Relaxed structures: Immm Nb3B4(011) on P63/mmc Dy(0001)

4 cells of Nb3B4(011) on 8 of Dy(0001), with [100] along [1-100]; the film is strained by +0.2% and −0.2% in the plane and +0.1% along its normal. The learned potential PET-MAD placed the film on the substrate, for up to three pairs of terminations. DFT then relaxed up to 6 Å on each side of the interface, with the rest of the substrate held and the rest of the film rigid, and the same atoms of each slab alone.

The interface (64 B, 40 Dy and 48 Nb atoms), relaxed in r2SCAN+rVV10:
152
Lattice="0 6.2698 0 -14.4795 0 0 0 0 38.4" pbc="T T F"
Dy -12.669 1.032 6.639
Dy -9.05 1.032 6.639
Dy -5.43 1.032 6.639
Dy -1.81 1.032 6.639
Dy -10.86 4.167 6.639
Dy -7.24 4.167 6.639
Dy -3.62 4.167 6.639
Dy 0 4.167 6.639
Dy -10.859 2.087 9.382
Dy -7.239 2.087 9.382
Dy -3.619 2.087 9.382
Dy 0.001 2.087 9.382
Dy -12.669 5.222 9.382
Dy -9.049 5.222 9.382
Dy -5.429 5.222 9.382
Dy -1.809 5.222 9.382
Dy -12.67 1.045 12.242
Dy -9.05 1.045 12.242
Dy -5.43 1.045 12.242
Dy -1.81 1.045 12.242
Dy -10.86 4.18 12.242
Dy -7.24 4.18 12.242
Dy -3.62 4.18 12.242
Dy 0 4.18 12.242
Dy -10.903 2.163 14.848
Dy -3.664 1.969 14.854
Dy -1.742 5.184 15.043
Dy -8.946 5.273 15.049
Dy -7.319 2.067 15.084
Dy -0.096 2.122 15.079
Dy -12.595 5.322 15.121
Dy -5.374 5.142 15.158
Dy -10.266 1.301 18.075
Dy -3.029 2.93 18.077
Dy -10.325 4.434 18.063
Dy -3.076 6.069 18.073
Dy -0.044 4.455 18.529
Dy -7.289 6.046 18.531
Dy -0.021 1.31 18.569
Dy -7.261 2.922 18.569
B -12.209 4.46 19.747
B -4.97 6.041 19.746
B -12.189 1.325 19.755
B -4.135 1.343 19.788
B -11.375 2.889 19.787
B -4.95 2.906 19.759
B -4.142 4.473 19.778
B -11.382 6.028 19.78
B -2.313 1.337 20.072
B -9.555 2.895 20.072
B -2.318 4.476 20.068
B -9.56 6.025 20.067
B -8.645 1.329 20.27
B -1.405 2.904 20.272
B -8.651 4.464 20.272
B -1.409 6.037 20.274
Nb -6.128 1.334 21.045
Nb -13.367 2.896 21.045
Nb -6.131 4.469 21.046
Nb -13.37 6.03 21.046
Nb -10.801 1.328 21.621
Nb -3.561 2.902 21.623
Nb -10.801 4.463 21.614
Nb -3.561 6.037 21.615
Nb -1.034 1.332 22.155
Nb -8.274 2.9 22.155
Nb -1.036 4.469 22.155
Nb -8.276 6.032 22.154
B -13 1.328 22.796
B -5.761 2.9 22.796
B -13.001 4.463 22.794
B -5.761 6.034 22.794
B -4.824 1.332 22.987
B -12.064 2.896 22.987
B -4.824 4.467 22.987
B -12.064 6.031 22.987
B -3.058 1.333 23.403
B -10.298 2.898 23.403
B -3.059 4.469 23.404
B -10.298 6.032 23.404
B -9.355 1.333 23.612
B -2.116 2.903 23.613
B -9.356 4.468 23.612
B -2.117 6.038 23.612
Nb -6.865 1.329 24.211
Nb -14.105 2.896 24.212
Nb -6.865 4.464 24.211
Nb -14.105 6.031 24.211
Nb -11.556 1.329 24.8
Nb -4.316 2.896 24.8
Nb -11.556 4.463 24.8
Nb -4.316 6.031 24.8
Nb -1.783 1.341 25.397
Nb -9.023 2.909 25.397
Nb -1.783 4.476 25.397
Nb -9.023 6.044 25.397
B -13.745 1.319 25.98
B -6.505 2.887 25.98
B -13.745 4.454 25.98
B -6.505 6.021 25.98
B -5.575 1.329 26.2
B -12.815 2.897 26.2
B -5.575 4.464 26.2
B -12.815 6.032 26.2
B -3.821 1.332 26.62
B -11.061 2.899 26.62
B -3.821 4.467 26.62
B -11.061 6.034 26.62
B -10.134 1.335 26.839
B -2.894 2.902 26.839
B -10.134 4.47 26.839
B -2.894 6.037 26.839
Nb -7.608 1.329 27.412
Nb -0.369 2.896 27.412
Nb -7.608 4.464 27.412
Nb -0.369 6.031 27.412
Nb -12.322 1.331 28.004
Nb -5.082 2.899 28.004
Nb -12.322 4.466 28.004
Nb -5.082 6.034 28.004
Nb -2.555 1.332 28.637
Nb -9.795 2.899 28.637
Nb -2.555 4.466 28.637
Nb -9.795 6.034 28.637
B -0.054 1.33 29.234
B -7.293 2.898 29.234
B -0.054 4.465 29.234
B -7.293 6.033 29.234
B -6.361 1.331 29.45
B -13.6 2.899 29.45
B -6.361 4.466 29.45
B -13.6 6.034 29.45
B -4.605 1.332 29.869
B -11.844 2.9 29.869
B -4.605 4.467 29.869
B -11.844 6.035 29.869
B -10.924 1.333 30.09
B -3.684 2.9 30.09
B -10.924 4.468 30.09
B -3.684 6.035 30.09
Nb -8.45 1.329 30.576
Nb -1.211 2.897 30.576
Nb -8.45 4.464 30.576
Nb -1.211 6.032 30.576
Nb -13.078 1.333 31.098
Nb -5.838 2.901 31.098
Nb -13.078 4.468 31.098
Nb -5.838 6.035 31.098
Nb -3.248 1.333 31.743
Nb -10.488 2.901 31.743
Nb -3.248 4.468 31.743
Nb -10.488 6.036 31.743

The strained slab of Immm Nb3B4(011) alone (64 B and 48 Nb atoms), relaxed in r2SCAN+rVV10:
112
Lattice="0 6.2698 0 -14.4795 0 0 0 0 25.6" pbc="T T F"
B -12.096 1.328 6.833
B -4.856 2.895 6.833
B -12.096 4.463 6.833
B -4.856 6.03 6.833
B -4.004 1.328 6.862
B -11.244 2.896 6.862
B -4.004 4.463 6.862
B -11.244 6.03 6.862
B -2.317 1.328 7.226
B -9.557 2.895 7.226
B -2.317 4.463 7.226
B -9.557 6.03 7.226
B -8.742 1.328 7.569
B -1.503 2.896 7.569
B -8.743 4.463 7.569
B -1.503 6.031 7.569
Nb -6.078 1.328 7.932
Nb -13.318 2.896 7.932
Nb -6.078 4.463 7.932
Nb -13.318 6.03 7.932
Nb -10.806 1.328 8.731
Nb -3.566 2.895 8.732
Nb -10.806 4.463 8.732
Nb -3.566 6.03 8.731
Nb -1.02 1.328 9.205
Nb -8.26 2.896 9.205
Nb -1.02 4.463 9.205
Nb -8.26 6.031 9.205
B -13.014 1.327 9.779
B -5.774 2.894 9.779
B -13.014 4.462 9.779
B -5.774 6.029 9.779
B -4.848 1.327 10.008
B -12.087 2.894 10.008
B -4.848 4.462 10.008
B -12.087 6.029 10.008
B -3.06 1.328 10.448
B -10.299 2.896 10.448
B -3.06 4.463 10.448
B -10.299 6.031 10.448
B -9.366 1.331 10.674
B -2.127 2.898 10.674
B -9.366 4.466 10.674
B -2.127 6.033 10.674
Nb -6.863 1.325 11.232
Nb -14.103 2.893 11.232
Nb -6.863 4.46 11.232
Nb -14.102 6.028 11.232
Nb -11.562 1.325 11.834
Nb -4.322 2.892 11.834
Nb -11.562 4.46 11.834
Nb -4.322 6.027 11.834
Nb -1.788 1.338 12.431
Nb -9.028 2.905 12.431
Nb -1.788 4.473 12.431
Nb -9.028 6.04 12.431
B -13.751 1.315 13.014
B -6.511 2.883 13.014
B -13.751 4.45 13.014
B -6.511 6.018 13.014
B -5.581 1.325 13.234
B -12.82 2.893 13.234
B -5.581 4.46 13.234
B -12.82 6.028 13.234
B -3.827 1.328 13.654
B -11.066 2.896 13.654
B -3.827 4.463 13.654
B -11.066 6.03 13.654
B -10.139 1.331 13.873
B -2.899 2.898 13.873
B -10.139 4.466 13.873
B -2.899 6.033 13.873
Nb -7.614 1.325 14.446
Nb -0.374 2.893 14.446
Nb -7.614 4.46 14.446
Nb -0.374 6.027 14.446
Nb -12.327 1.327 15.039
Nb -5.088 2.895 15.039
Nb -12.327 4.462 15.039
Nb -5.088 6.03 15.039
Nb -2.561 1.328 15.671
Nb -9.8 2.895 15.671
Nb -2.561 4.463 15.671
Nb -9.8 6.03 15.671
B -0.059 1.327 16.268
B -7.299 2.894 16.268
B -0.059 4.461 16.268
B -7.299 6.029 16.268
B -6.366 1.328 16.485
B -13.606 2.895 16.485
B -6.366 4.463 16.485
B -13.606 6.03 16.485
B -4.61 1.329 16.904
B -11.85 2.896 16.904
B -4.61 4.463 16.904
B -11.85 6.031 16.904
B -10.93 1.329 17.125
B -3.69 2.896 17.125
B -10.93 4.464 17.125
B -3.69 6.031 17.125
Nb -8.456 1.326 17.611
Nb -1.216 2.893 17.611
Nb -8.456 4.461 17.611
Nb -1.216 6.028 17.611
Nb -13.084 1.329 18.133
Nb -5.844 2.897 18.133
Nb -13.084 4.464 18.133
Nb -5.844 6.032 18.133
Nb -3.254 1.33 18.778
Nb -10.493 2.897 18.778
Nb -3.254 4.465 18.778
Nb -10.493 6.032 18.778

The interface (64 B, 40 Dy and 48 Nb atoms), relaxed in r2SCAN+rVV10:
152
Lattice="0 6.2698 0 -14.4795 0 0 0 0 40.32" pbc="T T F"
Dy -12.669 1.032 7.433
Dy -9.05 1.032 7.433
Dy -5.43 1.032 7.433
Dy -1.81 1.032 7.433
Dy -10.86 4.167 7.433
Dy -7.24 4.167 7.433
Dy -3.62 4.167 7.433
Dy 0 4.167 7.433
Dy -10.859 2.087 10.176
Dy -7.239 2.087 10.176
Dy -3.619 2.087 10.176
Dy 0.001 2.087 10.176
Dy -12.669 5.222 10.176
Dy -9.049 5.222 10.176
Dy -5.429 5.222 10.176
Dy -1.809 5.222 10.176
Dy -12.67 1.045 13.035
Dy -9.05 1.045 13.035
Dy -5.43 1.045 13.035
Dy -1.81 1.045 13.035
Dy -10.86 4.18 13.035
Dy -7.24 4.18 13.035
Dy -3.62 4.18 13.035
Dy 0 4.18 13.035
Dy -3.715 1.99 15.833
Dy -7.32 2.082 15.828
Dy -10.98 2.268 15.802
Dy -12.511 5.389 15.808
Dy -0.157 2.16 15.875
Dy -5.258 5.134 15.861
Dy -1.694 5.242 15.88
Dy -8.892 5.278 15.936
Dy -9.672 1.506 18.797
Dy -6.481 0.01 18.904
Dy -2.533 3.155 18.853
Dy -13.78 4.67 18.882
Dy -2.805 0.033 19.008
Dy -13.511 1.548 18.978
Dy -6.346 3.126 18.951
Dy -10.17 4.628 19.067
B -1.222 1.562 20.516
B -8.475 3.12 20.529
B -1.257 4.697 20.544
B -8.495 6.252 20.543
B -7.657 1.554 20.654
B -0.417 3.126 20.663
B -7.667 4.685 20.677
B -0.425 6.266 20.671
Nb -4.996 1.55 21.324
Nb -12.232 3.144 21.324
Nb -5.009 4.707 21.312
Nb -12.242 6.238 21.319
Nb -9.676 1.56 22.019
Nb -2.431 3.125 22.031
Nb -9.657 4.694 22.076
Nb -2.42 6.262 22.065
Nb -14.364 1.558 22.463
Nb -7.126 3.127 22.467
Nb -14.369 4.696 22.473
Nb -7.13 6.257 22.47
B -11.868 1.557 23.074
B -4.628 3.13 23.071
B -11.869 4.694 23.082
B -4.628 6.261 23.076
B -3.7 1.562 23.299
B -10.939 3.123 23.301
B -3.699 4.693 23.296
B -10.938 6.263 23.299
B -1.918 1.562 23.755
B -9.16 3.12 23.756
B -1.922 4.691 23.756
B -9.161 6.265 23.757
B -8.222 1.558 23.946
B -0.981 3.125 23.948
B -8.216 4.691 23.959
B -0.977 6.262 23.955
Nb -5.718 1.561 24.545
Nb -12.958 3.128 24.546
Nb -5.717 4.696 24.543
Nb -12.957 6.263 24.544
Nb -10.425 1.558 25.131
Nb -3.186 3.127 25.13
Nb -10.426 4.693 25.133
Nb -3.186 6.261 25.131
Nb -0.639 1.556 25.729
Nb -7.879 3.122 25.729
Nb -0.639 4.69 25.728
Nb -7.879 6.259 25.728
B -5.368 0.002 26.316
B -12.608 1.569 26.316
B -5.368 3.136 26.316
B -12.608 4.704 26.316
B -4.438 1.559 26.536
B -11.678 3.126 26.536
B -4.438 4.694 26.536
B -11.678 6.261 26.536
B -2.675 1.558 26.95
B -9.915 3.125 26.95
B -2.675 4.692 26.95
B -9.915 6.26 26.95
B -8.987 1.547 27.171
B -1.747 3.115 27.171
B -8.987 4.682 27.171
B -1.747 6.249 27.171
Nb -6.474 1.558 27.758
Nb -13.714 3.125 27.758
Nb -6.474 4.693 27.758
Nb -13.714 6.26 27.758
Nb -11.177 1.556 28.36
Nb -3.938 3.124 28.36
Nb -11.177 4.691 28.36
Nb -3.938 6.259 28.36
Nb -1.413 1.555 28.94
Nb -8.652 3.122 28.94
Nb -1.413 4.689 28.94
Nb -8.652 6.257 28.94
B -13.378 1.555 29.542
B -6.138 3.123 29.542
B -13.378 4.69 29.542
B -6.138 6.257 29.542
B -5.21 1.555 29.748
B -12.45 3.122 29.748
B -5.21 4.69 29.748
B -12.45 6.257 29.748
B -3.434 1.555 30.18
B -10.674 3.123 30.18
B -3.434 4.69 30.18
B -10.674 6.258 30.18
B -9.744 1.554 30.418
B -2.504 3.122 30.418
B -9.744 4.689 30.418
B -2.504 6.257 30.418
Nb -7.284 1.552 30.991
Nb -0.044 3.12 30.991
Nb -7.284 4.687 30.991
Nb -0.044 6.255 30.991
Nb -11.92 1.555 31.517
Nb -4.681 3.122 31.517
Nb -11.92 4.69 31.517
Nb -4.681 6.257 31.517
Nb -2.195 1.555 32.104
Nb -9.434 3.122 32.104
Nb -2.195 4.689 32.104
Nb -9.434 6.257 32.104
B -13.914 1.552 32.667
B -6.674 3.119 32.667
B -13.914 4.687 32.667
B -6.674 6.254 32.667
B -5.943 1.552 32.819
B -13.183 3.12 32.819
B -5.943 4.687 32.819
B -13.183 6.255 32.819

The strained slab of Immm Nb3B4(011) alone (64 B and 48 Nb atoms), relaxed in r2SCAN+rVV10:
112
Lattice="0 6.2698 0 -14.4795 0 0 0 0 25.6" pbc="T T F"
B -8.38 0 6.749
B -1.141 1.567 6.749
B -8.38 3.135 6.749
B -1.141 4.702 6.749
B -0.429 0 6.883
B -7.669 1.567 6.883
B -0.429 3.135 6.883
B -7.669 4.702 6.883
Nb -12.279 0 7.458
Nb -5.039 1.567 7.458
Nb -12.279 3.135 7.458
Nb -5.039 4.702 7.458
Nb -2.438 0 8.024
Nb -9.678 1.567 8.024
Nb -2.438 3.135 8.024
Nb -9.678 4.702 8.024
Nb -7.084 0 8.59
Nb -14.324 1.567 8.59
Nb -7.084 3.135 8.59
Nb -14.324 4.702 8.59
B -4.623 0 9.129
B -11.863 1.567 9.129
B -4.623 3.135 9.129
B -11.863 4.702 9.129
B -10.941 0 9.34
B -3.701 1.567 9.34
B -10.941 3.135 9.34
B -3.701 4.702 9.34
B -1.929 1.567 9.783
B -9.168 3.134 9.783
B -1.929 4.701 9.783
B -9.168 6.269 9.783
B -8.245 1.566 10.005
B -1.005 3.133 10.005
B -8.245 4.701 10.005
B -1.005 6.268 10.005
Nb -12.952 0.002 10.61
Nb -5.712 1.569 10.61
Nb -12.952 3.137 10.61
Nb -5.712 4.704 10.61
Nb -10.427 1.567 11.181
Nb -3.187 3.134 11.181
Nb -10.427 4.702 11.181
Nb -3.187 6.269 11.181
Nb -0.651 1.563 11.786
Nb -7.89 3.131 11.786
Nb -0.651 4.698 11.786
Nb -7.89 6.266 11.786
B -5.371 0.009 12.373
B -12.611 1.577 12.373
B -5.371 3.144 12.373
B -12.611 4.712 12.373
B -4.441 1.567 12.593
B -11.68 3.134 12.593
B -4.441 4.702 12.593
B -11.68 6.269 12.593
B -2.678 1.565 13.007
B -9.918 3.133 13.007
B -2.678 4.7 13.007
B -9.918 6.268 13.007
B -8.99 1.555 13.228
B -1.75 3.122 13.228
B -8.99 4.69 13.228
B -1.75 6.257 13.228
Nb -6.477 1.566 13.815
Nb -13.717 3.133 13.815
Nb -6.477 4.701 13.815
Nb -13.717 6.268 13.815
Nb -11.18 1.564 14.417
Nb -3.94 3.132 14.417
Nb -11.18 4.699 14.417
Nb -3.94 6.267 14.417
Nb -1.415 1.562 14.997
Nb -8.655 3.13 14.997
Nb -1.415 4.697 14.997
Nb -8.655 6.265 14.997
B -13.381 1.563 15.599
B -6.141 3.13 15.599
B -13.381 4.698 15.599
B -6.141 6.265 15.599
B -5.213 1.563 15.806
B -12.453 3.13 15.806
B -5.213 4.697 15.806
B -12.453 6.265 15.806
B -3.437 1.563 16.237
B -10.677 3.13 16.237
B -3.437 4.698 16.237
B -10.677 6.265 16.237
B -9.747 1.562 16.475
B -2.507 3.13 16.475
B -9.747 4.697 16.475
B -2.507 6.264 16.475
Nb -7.287 1.56 17.048
Nb -0.047 3.128 17.048
Nb -7.287 4.695 17.048
Nb -0.047 6.263 17.048
Nb -11.923 1.563 17.574
Nb -4.683 3.13 17.574
Nb -11.923 4.697 17.574
Nb -4.683 6.265 17.574
Nb -2.197 1.562 18.161
Nb -9.437 3.13 18.161
Nb -2.197 4.697 18.161
Nb -9.437 6.265 18.161
B -13.917 1.56 18.724
B -6.677 3.127 18.724
B -13.917 4.695 18.724
B -6.677 6.262 18.724
B -5.946 1.56 18.876
B -13.186 3.127 18.876
B -5.946 4.695 18.876
B -13.186 6.262 18.876

The interface (64 B, 40 Dy and 48 Nb atoms), relaxed in r2SCAN+rVV10:
152
Lattice="0 6.2698 0 -14.4795 0 0 0 0 40.32" pbc="T T F"
Dy -12.669 1.032 7.364
Dy -9.05 1.032 7.364
Dy -5.43 1.032 7.364
Dy -1.81 1.032 7.364
Dy -10.86 4.167 7.364
Dy -7.24 4.167 7.364
Dy -3.62 4.167 7.364
Dy 0 4.167 7.364
Dy -10.859 2.087 10.107
Dy -7.239 2.087 10.107
Dy -3.619 2.087 10.107
Dy 0.001 2.087 10.107
Dy -12.669 5.222 10.107
Dy -9.049 5.222 10.107
Dy -5.429 5.222 10.107
Dy -1.809 5.222 10.107
Dy -12.67 1.045 12.967
Dy -9.05 1.045 12.967
Dy -5.43 1.045 12.967
Dy -1.81 1.045 12.967
Dy -10.86 4.18 12.967
Dy -7.24 4.18 12.967
Dy -3.62 4.18 12.967
Dy 0 4.18 12.967
Dy -14.402 2.095 15.703
Dy -7.125 2.09 15.728
Dy -3.591 2.03 15.811
Dy -10.875 2.144 15.772
Dy -1.86 5.131 15.782
Dy -9.086 5.211 15.753
Dy -5.447 5.239 15.847
Dy -12.715 5.315 15.841
Dy -8.87 1.302 18.333
Dy -1.472 0.936 18.386
Dy -7.33 4.178 18.628
Dy -0.002 4.229 18.606
Dy -3.827 3.976 18.75
Dy -11.069 4.414 18.805
Dy -5.167 0.851 18.993
Dy -12.34 1.234 19.025
Nb -9.366 0.166 20.898
Nb -2.18 1.853 20.909
Nb -9.3 3.331 20.877
Nb -2.05 4.978 20.853
Nb -14.07 0.219 21.494
Nb -6.829 1.809 21.504
Nb -14.048 3.342 21.508
Nb -6.799 4.946 21.527
Nb -4.21 0.215 22.016
Nb -11.441 1.802 22.019
Nb -4.233 3.365 22.015
Nb -11.472 4.936 22.017
B -1.73 0.249 22.584
B -8.966 1.774 22.591
B -1.724 3.388 22.586
B -8.96 4.913 22.597
B -8.037 0.223 22.801
B -0.803 1.803 22.79
B -8.031 3.358 22.81
B -0.795 4.935 22.798
B -6.273 0.233 23.214
B -13.515 1.793 23.205
B -6.275 3.359 23.214
B -13.52 4.933 23.205
B -12.581 0.231 23.412
B -5.335 1.792 23.417
B -12.572 3.363 23.416
B -5.326 4.929 23.424
Nb -10.088 0.22 24.028
Nb -2.847 1.807 24.026
Nb -10.085 3.354 24.025
Nb -2.844 4.943 24.023
Nb -0.298 0.232 24.616
Nb -7.537 1.792 24.619
Nb -0.298 3.365 24.616
Nb -7.536 4.929 24.622
Nb -5.006 0.225 25.224
Nb -12.249 1.796 25.221
Nb -5.003 3.36 25.221
Nb -12.246 4.931 25.217
B -2.493 0.236 25.811
B -9.733 1.796 25.812
B -2.491 3.371 25.81
B -9.731 4.93 25.812
B -8.794 0.229 26.025
B -1.554 1.798 26.023
B -8.794 3.362 26.024
B -1.554 4.935 26.022
B -7.038 0.228 26.441
B -14.278 1.795 26.441
B -7.038 3.362 26.441
B -14.278 4.93 26.441
B -13.35 0.217 26.662
B -6.11 1.784 26.662
B -13.35 3.352 26.662
B -6.11 4.919 26.662
Nb -10.831 0.237 27.246
Nb -3.591 1.805 27.246
Nb -10.831 3.373 27.246
Nb -3.591 4.94 27.246
Nb -1.056 0.23 27.84
Nb -8.296 1.797 27.84
Nb -1.056 3.365 27.84
Nb -8.296 4.932 27.84
Nb -5.767 0.228 28.439
Nb -13.006 1.796 28.439
Nb -5.767 3.363 28.439
Nb -13.006 4.93 28.439
B -3.267 0.232 28.999
B -10.507 1.799 28.999
B -3.267 3.367 28.999
B -10.507 4.934 28.999
B -9.569 0.23 29.221
B -2.329 1.798 29.221
B -9.569 3.365 29.221
B -2.329 4.933 29.221
B -7.78 0.229 29.673
B -0.54 1.797 29.673
B -7.78 3.364 29.673
B -0.54 4.932 29.673
B -14.086 0.228 29.892
B -6.846 1.796 29.892
B -14.086 3.363 29.892
B -6.846 4.931 29.892
Nb -11.605 0.228 30.482
Nb -4.365 1.795 30.482
Nb -11.605 3.363 30.482
Nb -4.365 4.93 30.482
Nb -1.836 0.229 30.963
Nb -9.076 1.796 30.963
Nb -1.836 3.364 30.963
Nb -9.076 4.931 30.963
Nb -6.569 0.23 31.731
Nb -13.808 1.797 31.731
Nb -6.569 3.365 31.731
Nb -13.808 4.932 31.731
B -3.906 0.229 32.108
B -11.146 1.796 32.108
B -3.906 3.363 32.108
B -11.146 4.931 32.108
B -10.321 0.229 32.426
B -3.081 1.796 32.426
B -10.321 3.364 32.426
B -3.081 4.931 32.426
B -8.627 0.229 32.821
B -1.388 1.796 32.821
B -8.627 3.364 32.821
B -1.388 4.931 32.821
B -0.535 0.23 32.852
B -7.775 1.797 32.852
B -0.535 3.365 32.852
B -7.775 4.932 32.852

The strained slab of Immm Nb3B4(011) alone (64 B and 48 Nb atoms), relaxed in r2SCAN+rVV10:
112
Lattice="0 6.2698 0 -14.4795 0 0 0 0 25.6" pbc="T T F"
Nb -9.336 0.23 6.819
Nb -2.096 1.798 6.819
Nb -9.336 3.365 6.819
Nb -2.096 4.932 6.819
Nb -14.045 0.23 7.486
Nb -6.805 1.798 7.486
Nb -14.045 3.365 7.486
Nb -6.805 4.932 7.486
Nb -4.199 0.23 7.969
Nb -11.439 1.798 7.968
Nb -4.199 3.365 7.968
Nb -11.439 4.933 7.968
B -1.726 0.23 8.493
B -8.966 1.798 8.493
B -1.726 3.365 8.493
B -8.966 4.933 8.493
B -8.027 0.23 8.713
B -0.788 1.798 8.713
B -8.027 3.365 8.713
B -0.788 4.932 8.713
B -6.269 0.23 9.128
B -13.509 1.797 9.128
B -6.269 3.365 9.128
B -13.509 4.932 9.128
B -12.561 0.23 9.343
B -5.321 1.797 9.344
B -12.561 3.365 9.343
B -5.321 4.932 9.344
Nb -10.075 0.231 9.941
Nb -2.835 1.798 9.941
Nb -10.075 3.365 9.941
Nb -2.835 4.933 9.941
Nb -0.296 0.23 10.535
Nb -7.536 1.798 10.535
Nb -0.296 3.365 10.535
Nb -7.536 4.933 10.535
Nb -5 0.229 11.137
Nb -12.239 1.796 11.137
Nb -4.999 3.363 11.137
Nb -12.239 4.931 11.137
B -2.486 0.233 11.731
B -9.726 1.801 11.731
B -2.486 3.368 11.731
B -9.726 4.936 11.731
B -8.791 0.231 11.947
B -1.551 1.799 11.947
B -8.791 3.366 11.947
B -1.551 4.934 11.947
B -7.035 0.229 12.365
B -14.274 1.796 12.365
B -7.035 3.364 12.365
B -14.274 4.931 12.365
B -13.346 0.218 12.586
B -6.106 1.786 12.586
B -13.346 3.353 12.586
B -6.106 4.921 12.586
Nb -10.828 0.239 13.17
Nb -3.588 1.806 13.17
Nb -10.828 3.374 13.17
Nb -3.588 4.941 13.17
Nb -1.053 0.231 13.765
Nb -8.293 1.798 13.765
Nb -1.053 3.366 13.765
Nb -8.293 4.933 13.765
Nb -5.763 0.229 14.363
Nb -13.003 1.797 14.363
Nb -5.763 3.364 14.363
Nb -13.003 4.932 14.363
B -3.263 0.233 14.923
B -10.503 1.8 14.923
B -3.263 3.368 14.923
B -10.503 4.935 14.923
B -9.566 0.232 15.146
B -2.326 1.799 15.146
B -9.566 3.367 15.146
B -2.326 4.934 15.146
B -7.777 0.231 15.597
B -0.537 1.798 15.597
B -7.777 3.366 15.597
B -0.537 4.933 15.597
B -14.083 0.23 15.816
B -6.843 1.797 15.816
B -14.083 3.365 15.816
B -6.843 4.932 15.816
Nb -11.602 0.229 16.406
Nb -4.362 1.797 16.406
Nb -11.602 3.364 16.406
Nb -4.362 4.932 16.406
Nb -1.833 0.23 16.887
Nb -9.072 1.798 16.887
Nb -1.833 3.365 16.887
Nb -9.072 4.933 16.887
Nb -6.565 0.231 17.655
Nb -13.805 1.798 17.655
Nb -6.565 3.366 17.655
Nb -13.805 4.933 17.655
B -3.903 0.23 18.032
B -11.142 1.797 18.032
B -3.903 3.365 18.032
B -11.142 4.932 18.032
B -10.317 0.23 18.35
B -3.078 1.798 18.35
B -10.317 3.365 18.35
B -3.078 4.932 18.35
B -8.624 0.23 18.745
B -1.384 1.798 18.745
B -8.624 3.365 18.745
B -1.384 4.933 18.745
B -0.532 0.231 18.776
B -7.772 1.798 18.776
B -0.532 3.366 18.776
B -7.772 4.933 18.776
